Relaxed structures: AlNb on amorphous Al2O3

The learned potential PET-MAD made the oxide and the electrode by melting and quenching. DFT then relaxed the atoms toward forces of 0.1 eV/Å.

A periodic stack of oxide and electrode (Al93Nb35O87), relaxed in r2SCAN:
215
Lattice="10.5 0 0 0 10.5 0 0 0 26.8393" pbc="T T T"
O 10.035 10.17 0.015
O 7.537 8.395 0.229
Al 9.892 3.328 0.512
O 1.815 5.864 0.518
O 6.923 5.668 0.736
Al 0.189 6.34 0.773
O 4.308 1.71 1.19
O 1.165 3.152 1.172
O 4.076 4.593 1.196
O 9.088 1.888 1.284
O 6.541 3.191 1.387
O 9.834 4.905 1.496
O 2.336 9.565 1.453
Al 4.933 10.401 1.52
O 6.713 0.204 1.565
Al 9.929 0.331 1.677
Al 7.424 1.761 1.852
Al 2.727 5.488 1.935
Al 7.277 8.978 1.907
Al 4.861 3.172 1.984
O 5.498 8.6 1.976
O 0.246 7.607 2.079
O 0.803 1.002 2.467
Al 7.007 5.847 2.498
O 8.97 9.578 2.537
O 3.049 7.122 2.647
Al 1.781 8.321 2.553
O 7.803 7.414 2.793
Al 1.273 2.795 2.931
Al 2.393 0.321 2.969
O 4.17 0.008 3.151
Al 4.702 7.571 3.152
O 2.018 4.625 3.34
Al 9.583 4.662 3.252
O 5.463 5.987 3.333
O 7.853 4.564 3.386
Al 9.433 7.854 3.352
O 7.553 1.883 3.568
O 2.609 1.956 3.724
O 5.306 3.36 3.685
O 10.34 3.237 3.971
O 9.891 6.151 4.031
O 1.585 9.456 3.951
Al 7.039 3.376 4.464
Al 4.837 4.755 4.731
O 4.737 8.454 4.662
Al 4.888 10.208 4.758
Al 7.934 0.87 4.958
O 9.691 0.596 5.091
Al 2.293 5.046 5.109
O 9.928 8.285 5.089
O 3.708 6.115 5.191
O 6.528 10.468 5.169
Al 0.369 9.763 5.305
Al 2.925 2.097 5.48
O 3.458 3.766 5.522
Al 10.126 2.337 5.616
O 6.324 4.542 5.665
Al 10.027 6.568 5.735
O 3.652 0.481 5.83
O 8.156 2.539 5.807
O 1.3 2.181 6.078
Al 4.423 7.459 6.068
O 1.038 5.679 6.164
O 8.653 6.027 6.68
O 5.97 7.052 6.769
O 3.26 8.405 6.94
O 1.075 10.011 6.888
Al 6.898 5.503 7.059
Al 2.86 10.135 7.325
Al 8.586 2.632 7.719
Nb 0.841 2.458 8.292
Nb 1.184 5.184 8.288
Al 9.126 6.138 8.496
Al 3.728 1.957 8.607
Al 0.353 10.194 8.653
Nb 6.118 7.595 8.806
Nb 3.397 7.777 8.914
Nb 4.169 5.018 9.215
Al 8.656 8.784 9.331
Nb 6.396 2.713 9.495
Al 0.67 7.629 9.511
Nb 5.554 10.261 9.697
Al 9.574 3.859 9.93
Nb 8.614 1.041 10.043
Nb 6.926 5.391 9.969
Al 2.126 3.651 10.4
Nb 2.634 9.809 10.421
Nb 0.536 1.576 11.192
Nb 3.982 1.791 11.218
Nb 2.369 6.191 11.257
Nb 9.344 6.506 11.378
Nb 4.81 7.394 11.365
Al 10.285 9.23 11.559
Nb 4.971 4.332 11.683
Nb 7.301 8.816 11.651
Al 6.596 1.288 11.876
Nb 8.358 3.299 12.29
Nb 0.39 4.492 12.37
Al 4.795 9.944 12.383
Al 6.922 6.172 12.773
Al 8.991 0.479 12.952
Al 2.428 0.635 13.05
Al 2.852 8.333 13.054
Nb 2.593 3.371 13.226
Al 0.706 6.83 13.609
Nb 3.911 5.768 13.87
Nb 8.642 8.172 13.871
Nb 4.797 1.783 13.966
Al 0.091 2.238 14.03
Al 6.117 4.131 14.121
Al 6.87 10.312 14.246
Nb 5.433 8.017 14.307
Al 9.068 5.252 14.39
Nb 0.728 9.584 14.363
Nb 7.862 2.412 14.893
Nb 3.563 9.993 15.319
Nb 1.356 4.605 15.491
Nb 2.462 7.501 15.684
Nb 2.255 1.794 15.764
Nb 6.763 6.084 15.845
Nb 10.062 7.44 16.063
Nb 9.21 0.262 16.177
Al 7.555 8.604 16.414
Nb 5.073 3.179 16.49
Nb 5.731 0.452 16.588
Al 10.294 2.687 16.762
Al 3.985 5.642 16.929
Al 5.082 8.165 16.982
Al 1.214 9.933 17.066
Al 9.069 5.101 17.226
Al 7.685 2.44 17.537
Al 1.152 6.011 17.843
Al 3.406 0.798 17.996
Al 2.592 3.538 17.991
Al 6.526 4.785 18.232
Al 2.681 8.171 18.29
Al 9.76 8.742 18.45
Al 7.501 0.003 18.465
Al 5.516 2.06 18.955
O 2.436 3.704 19.816
O 3.6 8.392 19.791
O 6.825 5.076 20.018
Al 5.176 9.218 20.098
Al 8.625 4.397 20.21
Al 2.327 5.534 20.207
O 6.914 10.031 20.207
O 9.363 8.323 20.287
O 6.192 7.664 20.473
O 10.319 3.637 20.769
Al 7.695 8.552 20.846
O 1.562 7.099 20.85
Al 1.484 2.904 21.046
O 7.996 2.892 21.039
Al 5.703 6.032 20.974
Al 6.882 1.452 21.087
O 0.488 1.315 21.159
O 3.926 5.821 21.159
Al 10.381 7.263 21.346
O 9.378 5.778 21.394
Al 3.02 8.23 21.485
Al 9.462 2.087 21.666
O 4.568 9.413 21.804
O 8.409 0.664 22.096
O 1.909 9.449 22.109
O 2.572 1.962 22.235
O 1.704 4.683 22.158
O 5.608 1.344 22.324
Al 1.446 0.581 22.407
Al 10.386 4.64 22.435
O 7.674 8.517 22.593
O 6.167 5.933 22.741
Al 4.165 2.155 22.931
Al 3.209 5.396 22.907
O 10.046 2.979 23.118
O 4.487 3.886 23.072
O 2.926 7.354 23.085
O 0.076 7.575 23.148
Al 5.168 10.172 23.355
Al 6.576 7.493 23.541
Al 8.343 10.065 23.541
Al 6.058 4.415 23.75
Al 1.424 8.679 23.672
O 7.43 3.281 23.893
O 0.71 10.489 23.937
O 9.728 5.231 24.074
O 5.175 8.392 24.112
O 6.731 10.491 24.159
O 4.159 0.958 24.295
Al 9.385 6.962 24.48
Al 7.179 1.631 24.645
Al 9.21 3.542 24.577
O 3.294 5.648 24.688
O 9.082 8.881 24.653
O 8.874 1.111 24.777
Al 3.763 7.447 24.813
O 7.498 6.815 24.886
O 2.382 8.621 25.259
Al 0.04 0.801 25.408
O 5.723 4.644 25.482
O 0.2 2.721 25.745
O 3.41 3.126 25.924
O 6.177 2.128 25.962
Al 4.493 1.543 26.079
Al 4.052 4.962 26.149
O 1.78 0.843 26.212
O 8.543 3.791 26.238
O 4.739 6.886 26.276
O 9.933 7.153 26.25
Al 6.527 6.988 26.444
Al 9.104 8.755 26.367
Al 1.862 2.583 26.496
Al 2.646 9.838 26.553
O 4.35 10.253 26.641
Al 6.849 3.967 26.674

A periodic stack of oxide and electrode (Al93Nb35O87), relaxed in r2SCAN:
215
Lattice="10.5 0 0 0 10.5 0 0 0 27.5605" pbc="T T T"
Al 2.654 6.132 0.13
O 5.989 3.617 0.17
O 8.746 4.848 0.305
Al 0.178 0.776 0.36
O 6.077 6.097 0.393
Al 5.558 1.95 0.51
O 3.264 4.394 0.456
O 3.804 1.577 0.574
Al 3.316 10.338 0.738
O 0.896 6.127 0.833
O 1.507 10.098 0.753
Al 2.608 2.853 0.889
Al 0.871 8.085 0.908
Al 7.084 4.79 0.99
O 9.575 8.343 0.998
Al 5.514 7.714 1.125
O 3.843 6.921 1.428
Al 9.932 5.482 1.499
O 4.731 9.622 1.553
O 10.057 1.461 1.881
O 6.037 1.618 2.162
O 7.769 10.023 2.265
O 1.686 7.925 2.518
O 2.186 2.588 2.61
O 8.917 6.508 2.595
O 6.476 7.781 2.597
Al 6.036 10.334 2.6
O 10.48 4.249 2.658
O 7.24 4.375 2.683
Al 8.397 8.346 2.765
Al 0.448 2.539 3.025
Al 9.036 0.548 3.088
Al 3.105 6.847 3.075
Al 6.541 2.879 3.442
O 9.876 9.44 3.41
O 2.548 5.21 3.608
Al 7.957 5.64 3.846
O 7.934 1.729 3.899
Al 0.711 8.418 3.871
O 4.792 3.239 3.952
Al 2.986 3.438 4.09
Al 0.649 5.147 4.142
O 5.685 9.848 4.236
O 10.474 1.358 4.367
O 3.984 7.705 4.42
Al 6.064 7.953 4.459
O 7.941 8.171 4.526
O 0.81 6.835 4.708
O 6.493 6.119 4.809
O 1.666 9.511 4.841
O 1.185 3.578 4.862
O 9.328 5.144 4.866
O 6.911 3.503 5.241
Al 3.03 8.669 5.64
Al 0.152 10.34 5.591
Al 7.89 1.926 5.709
O 3.322 2.302 5.696
Al 5.045 2.781 5.72
Al 0.369 2.387 5.86
O 10.089 8.695 6.026
Al 5.55 10.206 6.005
O 8.733 0.283 6.12
O 6.116 1.374 6.06
Al 6.435 4.998 6.149
Al 8.226 8.781 6.199
O 6.245 8.597 6.303
O 9.325 2.975 6.417
Al 0.587 7.285 6.448
O 3.812 10.086 6.372
O 1.105 0.998 6.628
Al 9.255 4.784 6.612
O 5 4.232 6.788
O 2.213 7.774 6.949
Al 2.893 1.104 7.03
O 7.7 5.092 7.347
O 10.25 6.041 7.303
Al 8.39 0.112 8.184
Al 4.805 4.249 8.595
Nb 6.746 8.543 8.681
Nb 9.362 7.815 8.82
Nb 1.609 8.128 9.055
Nb 3.818 9.798 9.13
Al 7.598 5.069 9.237
Al 0.129 0.049 9.421
Al 6.12 0.845 9.426
Al 3.539 2.052 9.604
Al 0.851 2.665 9.947
Al 5.111 6.5 9.941
Nb 8.613 2.14 10.062
Nb 2.715 4.744 10.216
Al 0.314 6.289 10.741
Nb 6.112 3.413 10.806
Al 7.985 10.002 10.967
Nb 7.979 7.082 11.061
Nb 5.368 8.968 11.121
Nb 2.281 10.367 11.183
Nb 2.831 7.473 11.341
Al 10.355 8.715 11.301
Nb 9.621 4.09 11.67
Nb 10.345 0.932 12.077
Nb 4.74 1.096 12.097
Al 2.26 2.866 12.205
Nb 4.407 5.14 12.367
Nb 8.029 1.975 12.834
Al 7.275 4.967 12.912
Al 1.578 5.362 12.947
Al 6.156 7.44 13.349
Al 3.824 9.231 13.411
Nb 9.529 6.495 13.519
Nb 8.572 8.918 13.509
Nb 1.109 8.427 13.658
Al 2.067 0.782 13.768
Nb 6.39 10.319 13.848
Nb 5.673 2.981 13.86
Nb 0.114 3.132 14.167
Al 3.277 6.777 14.484
Al 9.997 0.391 14.739
Nb 3.113 3.88 14.862
Al 5.524 5.484 15.039
Al 4.274 0.944 15.252
Al 7.412 1.745 15.605
Nb 8.124 4.377 15.552
Nb 0.892 5.962 15.663
Nb 7.67 7.029 15.912
Nb 5.249 8.53 15.888
Nb 2.515 9.102 15.978
Nb 1.528 1.681 16.234
Al 7.812 9.672 16.213
Nb 10.242 8.518 16.272
Nb 5.307 3.275 16.689
Al 10.274 3.632 17.009
Nb 4.124 6.369 17.199
Al 9.536 0.732 17.461
Al 2.601 4.123 17.634
Nb 5.92 0.356 17.766
Nb 3.405 1.201 17.847
Al 9.445 6.125 17.77
Nb 1.542 7.053 17.932
Al 7.779 2.777 18.01
Al 6.696 5.269 18.097
Al 1.199 9.98 18.246
Al 6.378 8.016 18.476
Al 3.756 8.918 18.486
Al 1.094 2.194 18.853
Al 5.404 2.542 19.281
Al 6.917 0.307 20.25
O 3.551 8.783 20.338
O 0.218 2.553 20.402
O 6.482 7.624 20.399
Al 0.626 6.774 20.544
Al 5.99 5.056 20.741
O 8.564 10.392 20.747
Al 9.971 1.005 20.848
O 5.555 3.274 20.942
O 1.565 5.269 20.989
O 0.407 10 20.96
Al 4.815 7.803 21.074
Al 2.037 9.341 21.118
O 4.458 5.985 21.213
O 9.45 7.352 21.211
Al 0.709 3.806 21.575
Al 7.714 7.121 21.613
Al 9.419 9.099 21.736
O 1.589 7.75 21.837
Al 3.154 4.894 21.929
O 6.685 0.853 22.168
O 2.26 3.265 22.209
O 6.969 5.643 22.329
O 5.109 8.999 22.381
O 9.772 1.417 22.625
Al 5.524 2.443 22.571
O 7.788 8.59 22.625
O 10.136 4.481 22.727
O 2.331 10.275 22.667
O 4.429 3.876 23.13
Al 8.114 1.601 23.181
O 4.294 1.304 23.335
O 10.144 9.412 23.321
Al 6.629 9.749 23.286
O 7.068 3.035 23.396
Al 3.971 9.902 23.446
O 2.88 5.798 23.479
Al 2.003 7.289 23.464
Al 0.815 0.236 23.631
Al 3.001 2.504 23.608
Al 6.989 4.743 23.939
Al 10.17 5.33 24.183
O 0.445 6.946 24.319
O 3.047 8.458 24.319
O 1.46 1.721 24.388
O 7.808 0.415 24.459
Al 3.927 4.933 24.639
O 5.456 9.749 24.643
O 8.478 5.187 24.84
Al 10.159 8.513 24.813
O 2.974 3.48 25.175
O 5.685 4.881 25.192
O 0.938 9.721 25.341
O 0.241 4.31 25.606
Al 1.37 2.938 25.684
O 8.853 8.191 25.817
Al 2.429 8.94 25.889
Al 7.966 1.05 26.105
O 8.579 2.612 26.095
Al 9.053 4.212 26.228
O 3.698 5.945 26.195
Al 5.55 9.811 26.368
O 3.781 9.788 26.668
O 6.308 0.885 26.853
Al 5.031 5.006 26.955
O 9.133 0.142 27.138
O 1.971 7.779 27.088
Al 8.455 8.905 27.307
O 1.214 2.242 27.353
O 6.573 8.724 27.382

A periodic stack of oxide and electrode (Al93Nb35O87), relaxed in r2SCAN:
215
Lattice="10.5 0 0 0 10.5 0 0 0 27.7639" pbc="T T T"
O 4.375 5.18 0.034
O 5.233 2.228 0.079
O 0.072 7.056 0.102
Al 1.003 3.02 0.221
Al 6.253 8.374 0.237
O 7.265 3.98 0.348
O 6.203 10.074 0.308
Al 5.567 3.928 0.514
O 0.779 1.254 0.723
O 7.949 8.029 0.726
Al 2.784 4.983 0.851
O 4.867 7.677 1.034
Al 6.014 1.029 1.13
O 0.141 9.13 1.242
O 10.13 3.628 1.294
Al 8.38 3.164 1.355
O 2.665 3.33 1.512
O 7.686 1.482 1.766
O 1.924 6.158 1.88
Al 0.551 7.451 1.868
Al 0.888 0.053 2.019
O 4.775 1.143 2.429
O 5.324 3.83 2.369
O 9.551 6.528 2.418
Al 8.061 7.458 2.413
Al 3.867 2.711 2.687
Al 9.936 4.809 2.737
O 6.605 6.451 2.748
Al 4.949 7.222 2.709
O 2.371 10.325 2.776
O 8.295 4.101 2.873
Al 8.367 0.343 2.978
O 10.125 0.589 3.13
Al 6.67 4.716 3.213
O 8.016 9.081 3.212
Al 3.979 10.24 3.26
O 3.937 6.089 3.645
O 4.834 8.699 3.65
Al 2.032 6.161 3.697
O 1.095 7.725 3.683
O 0.646 4.94 4.004
O 3.221 2.63 4.37
O 8.22 0.905 4.663
O 4.464 0.205 4.88
Al 10.007 0.614 4.916
O 6.806 4.6 4.926
Al 8.173 8.758 5.023
O 8.17 7.056 5.103
O 9.809 9.4 5.33
Al 0.818 8.39 5.368
Al 3.991 5.909 5.504
O 2.272 6.065 5.464
Al 5.051 9.11 5.513
Al 4.296 1.754 5.585
O 0.335 1.919 5.657
Al 1.937 2.683 5.771
O 1.948 9.584 5.848
O 6.787 9.569 5.769
Al 8.011 5.556 5.906
Al 0.663 5.434 5.994
O 5.923 2.143 6.086
Al 7.296 0.927 6.24
O 4.383 4.372 6.18
O 9.495 4.709 6.242
O 4.695 7.397 6.159
Al 6.017 3.912 6.372
O 2.977 1.608 6.737
O 0.405 7.163 6.657
O 1.231 3.924 6.758
O 8.413 2.194 6.936
Al 10 3.068 6.986
O 4.392 9.63 7.193
O 6.97 5.108 7.286
Al 2.615 10.351 7.269
Al 4.272 7.858 7.914
Al 0.838 7.705 8.406
Al 7.634 9.199 8.395
Al 5.238 10.32 8.84
Nb 8.323 1.305 8.874
Al 6.803 5.786 8.915
Nb 3.551 1.803 9.791
Al 0.384 2.014 9.77
Al 8.79 7.238 9.843
Nb 2.395 9.563 9.856
Nb 9.931 9.811 9.974
Nb 2.953 6.631 10.201
Nb 5.462 7.826 10.273
Al 0.393 5.285 10.385
Al 8.387 3.793 10.492
Nb 5.163 4.404 10.531
Al 6.311 1.96 10.634
Al 7.21 9.938 10.831
Al 0.675 7.794 11.194
Al 2.53 3.962 11.363
Al 4.518 10.412 11.47
Nb 8.93 1.218 11.832
Al 6.979 6.159 11.755
Nb 2.053 1.197 11.965
Nb 0.03 3.274 12.428
Al 3.099 8.292 12.432
Nb 8.615 8.263 12.367
Nb 4.456 5.714 12.566
Al 4.458 2.531 12.653
Al 9.272 5.614 12.677
Nb 7.054 3.632 12.882
Nb 1.464 6.019 13.074
Nb 5.872 8.595 13.068
Al 0.36 9.721 13.06
Al 6.492 0.805 13.229
Nb 3.688 10.482 14.143
Nb 2.413 3.616 14.285
Al 8.601 1.933 14.447
Nb 7.378 6.58 14.542
Nb 8.362 9.725 14.686
Al 5.17 4.36 14.806
Nb 3.917 6.838 14.814
Nb 0.712 1.212 14.908
Nb 10.051 4.238 14.867
Nb 9.98 7.446 14.914
Nb 1.897 8.733 15.37
Al 7.505 4.043 15.62
Nb 5.907 1.694 15.757
Nb 5.501 8.973 15.874
Al 1.583 5.727 15.987
Al 3.205 1.764 16.182
Al 10.117 10.074 16.857
Nb 0.894 3.018 16.991
Nb 6.175 6.273 16.962
Nb 8.676 2.101 17.114
Nb 3.806 4.317 17.116
Nb 9.208 5.402 17.251
Nb 8.291 7.926 17.285
Al 7.317 10.365 17.344
Al 3.38 9.973 17.479
Nb 3.337 7.206 17.625
Al 0.561 7.599 17.679
Al 6.545 3.733 18.008
Nb 5.252 1.305 18.388
Al 2.75 2.198 18.716
Al 1.681 4.948 18.736
Nb 5.576 8.529 18.656
Al 9.737 3.618 19.112
Al 4.892 5.723 19.258
Al 7.649 6.049 19.376
Al 7.719 2.109 20.107
Al 2.013 7.094 20.118
O 1.774 5.327 20.608
O 9.253 2.899 20.71
O 5.498 9.792 20.698
O 0.509 7.929 20.883
O 2.894 8.314 21.051
O 6.124 2.291 21.203
O 8.137 6.08 21.161
O 8.036 0.738 21.523
Al 9.483 7.238 21.549
Al 6.287 0.55 21.618
Al 1.495 9.372 21.566
O 0.206 0.234 21.681
O 1.413 2.782 21.664
Al 4.19 9.238 21.713
Al 10.345 2.065 21.783
O 2.981 0.086 21.901
O 3.731 3.242 22.093
Al 2.274 4.397 22.081
O 8.55 8.562 22.064
Al 9.13 10.103 22.28
Al 2.68 1.747 22.375
Al 5.491 3.568 22.403
O 5.434 5.459 22.52
Al 7.225 5.606 22.606
O 2.664 6.141 22.867
O 7.345 3.861 22.976
O 10.169 6.427 22.991
O 5.646 0.372 23.247
O 4.732 8.3 23.199
O 1.387 8.77 23.322
Al 4.306 6.527 23.417
O 9.964 2.503 23.481
Al 1.256 6.989 23.526
O 1.753 1.208 23.929
O 2.067 3.907 24.02
O 7.651 6.489 24.049
O 9.596 10.298 24.063
O 5.103 3.146 24.199
Al 8.494 3.226 24.177
Al 0.896 10.161 24.26
Al 5.883 1.629 24.526
Al 0.906 2.69 24.604
Al 5.192 9.548 24.592
Al 9.469 6.17 24.703
O 7.638 1.689 24.899
Al 3.625 3.94 24.975
O 6.985 9.329 25.016
O 9.257 4.482 25.079
O 4.165 5.722 25.08
O 0.776 6.512 25.149
Al 8.323 0.009 25.287
Al 7.324 7.604 25.334
O 4.931 0.617 25.549
O 4.156 8.574 25.681
O 8.967 7.575 25.897
O 1.248 9.787 25.966
O 3.204 2.799 26.208
O 0.445 2.217 26.276
Al 4.381 6.756 26.628
O 6.14 7.239 26.572
Al 2.817 9.1 26.693
Al 3.985 1.381 26.837
Al 1.197 6.323 26.804
O 9.258 10.196 26.797
Al 0.362 0.532 26.951
O 2.665 7.296 27.095
O 1.553 4.685 27.366
Al 9.434 8.383 27.502
O 3.144 0.056 27.556

A periodic stack of oxide and electrode (Al93Nb35O87), relaxed in r2SCAN:
215
Lattice="10.5 0 0 0 10.5 0 0 0 28.1618" pbc="T T T"
O 7.826 9.837 0.049
Al 3.6 1.394 0.243
O 4.491 2.927 0.199
Al 9.199 5.504 0.479
O 5.531 7.668 0.484
O 4.906 0.07 0.61
Al 1.996 5.785 0.554
O 8.662 3.771 0.699
Al 9.655 9.808 0.722
Al 6.079 3.363 0.785
Al 4.218 8.906 0.779
Al 6.612 0.179 1.012
O 7.012 1.886 1.028
O 8.015 6.552 1.048
O 9.712 1.015 1.111
O 0.313 5.396 1.137
O 1.003 9.674 1.106
O 2.498 7.374 1.288
Al 1.088 1.025 1.585
Al 6.442 6.557 1.651
Al 8.745 2.333 1.811
O 5.624 4.902 1.751
O 2.911 1.52 2.118
O 2.464 4.786 2.171
O 9.328 8.847 2.156
O 0.292 2.713 2.529
O 3.932 9.127 2.544
Al 0.736 4.451 2.62
O 6.702 9.863 2.636
Al 4.103 4.948 2.764
Al 2.906 7.739 2.95
Al 7.916 8.643 3.204
O 6.796 7.224 3.304
O 0.717 0.301 3.356
O 7.947 2.413 3.351
O 4.191 6.568 3.446
Al 0.11 9.138 3.408
Al 3.566 2.14 3.63
Al 5.162 9.868 3.648
O 1.407 7.965 3.835
O 5.037 1.142 3.928
O 4.372 3.757 4.043
Al 0.589 1.871 4.107
O 10.433 4.857 4.07
Al 6.754 1.753 4.414
O 9.139 8.745 4.511
Al 5.512 7.106 4.605
O 2.135 2.646 4.658
O 5.169 8.738 4.926
O 7.399 0.424 5.293
O 10.141 1.596 5.501
O 2.3 5.837 5.474
Al 1.448 7.349 5.603
O 6.384 2.954 5.702
Al 5.057 4.12 5.741
Al 9.955 5.147 5.698
Al 2.19 4.153 5.833
O 5.742 5.77 5.776
O 10.267 6.85 6.059
Al 8.782 0.658 6.223
Al 9.114 8.193 6.202
O 8.365 4.859 6.416
O 1.592 8.879 6.352
O 0.568 3.968 6.585
O 3.663 3.825 6.836
O 7.569 7.609 6.8
O 9.558 9.754 6.945
Al 7.586 3.344 6.962
Al 0.032 2.374 7.093
Al 6.995 5.921 7.226
O 8.76 2.123 7.383
Al 0.808 9.773 7.605
O 1.101 1.125 7.692
O 6.511 4.25 8.004
Al 6.91 8.214 8.523
Al 3.455 3.802 8.759
Al 6.286 0.187 9.124
Al 1.945 1.257 9.304
Al 0.46 5.928 9.386
Al 3.033 6.485 9.619
Al 6.298 3.783 9.811
Al 8.828 9.738 9.802
Nb 4.252 9.08 9.949
Al 5.815 6.504 10.022
Nb 1.319 8.671 10.059
Al 4.407 1.873 10.399
Nb 8.696 7.027 10.588
Nb 1.794 3.65 10.88
Al 9.495 4.23 10.928
Nb 7.587 1.471 10.97
Al 10.375 1.337 11.237
Nb 6.61 8.668 11.425
Nb 2.347 0.012 11.634
Nb 4.182 4.756 11.566
Al 1.39 6.457 11.762
Nb 10.065 8.918 12.085
Nb 7.252 5.139 12.151
Al 5.127 0.115 12.322
Al 3.827 7.841 12.511
Al 5.91 2.872 12.62
Nb 3.284 2.121 12.984
Nb 8.687 2.667 13.087
Al 7.974 10.404 13.233
Al 8.035 7.551 13.274
Al 0.831 3.154 13.362
Nb 10.01 5.682 13.601
Nb 0.523 0.465 14.001
Nb 2.36 5.304 14.046
Nb 5.53 6.271 14.108
Al 1.306 7.995 14.074
Al 3.262 10.061 14.282
Nb 5.964 8.851 14.55
Al 4.522 3.769 14.737
Nb 5.999 1.216 14.812
Nb 7.298 3.811 15.185
Nb 9.457 8.905 15.236
Al 8.757 1.299 15.352
Nb 8.143 6.417 15.637
Nb 2.312 1.89 15.658
Nb 10.143 3.724 15.7
Nb 3.55 7.417 15.674
Nb 0.585 6.603 16.485
Nb 1.642 9.312 16.565
Al 4.423 10.149 16.59
Al 2.659 4.572 16.714
Nb 4.844 2.364 17.093
Nb 5.658 5.021 17.081
Nb 7.171 10.276 17.078
Nb 6.142 7.593 17.185
Nb 10.27 0.524 17.359
Nb 7.993 2.382 17.744
Nb 8.733 5.011 17.873
Al 8.948 8.181 17.895
Al 0.643 3.175 18.178
Al 2.569 0.96 18.407
Al 3.694 6.33 18.476
Al 3.815 8.929 18.84
Nb 5.509 0.778 19.082
Al 0.639 9.067 19.094
Nb 3.405 3.553 19.198
Al 6.065 3.46 19.382
Al 8.501 0.283 19.546
Al 6.57 8.869 19.533
Al 6.695 6.175 19.62
O 8.476 5.757 20.01
Al 9.539 4.271 20.494
Al 9.677 7.043 20.528
O 0.5 8.341 20.748
O 10.429 2.767 21.103
O 2.536 3.904 21.071
O 0.187 5.575 21.097
O 8.695 0.431 21.472
Al 4.688 4.844 21.543
O 6.324 5.963 21.559
Al 1.551 2.584 21.782
O 8.553 7.776 21.802
O 8.302 3.715 21.882
Al 9.088 2.084 21.996
Al 1.736 5.313 22.01
O 1.74 0.919 22.134
O 3.469 5.922 22.359
Al 1.099 8.58 22.359
Al 8.732 9.435 22.445
O 2.759 9.027 22.616
Al 7.145 4.742 22.687
Al 6.934 7.394 22.691
Al 3.086 0.363 23.044
O 5.599 3.933 22.969
O 1.31 6.891 23.051
O 1.346 3.792 23.204
Al 3.494 7.498 23.339
O 5.27 7.776 23.343
O 10.319 9.396 23.295
O 3.549 2.131 23.545
O 7.291 9.158 23.457
O 9.435 1.981 23.721
O 7.593 6.051 23.85
Al 5.161 2.632 24.165
O 4.259 10.238 24.224
Al 5.709 9.252 24.257
O 6.601 1.697 24.556
Al 2.615 3.535 24.568
O 9.954 5.007 24.625
Al 0.756 6.22 24.608
Al 10.309 3.264 24.689
Al 8.253 1.396 24.969
O 2.219 5.304 25.067
O 10.089 7.505 25.124
O 3.106 7.827 25.104
Al 10.426 9.325 25.104
Al 8.7 6.296 25.33
O 4.246 3.55 25.425
O 1.307 2.613 25.466
O 8.838 10.246 25.493
O 1.409 10.161 25.588
Al 3.595 9.594 25.894
O 8.942 2.692 25.996
O 5.429 8.993 26.021
Al 3.033 6.383 26.262
O 7.594 7.548 26.257
Al 1.813 1.197 26.407
O 4.892 6.117 26.366
O 3.534 0.835 26.581
Al 5.883 7.469 26.814
Al 8.379 9.042 26.763
O 8.89 5.354 26.884
Al 4.634 4.309 26.974
Al 8.176 3.763 27.115
O 1.502 6.858 27.23
O 6.452 4.011 27.313
O 10.08 8.902 27.364
O 3.14 5.056 27.619
O 3.127 8.947 27.551
O 1.735 1.529 28.131
Al 1.472 8.439 28.059
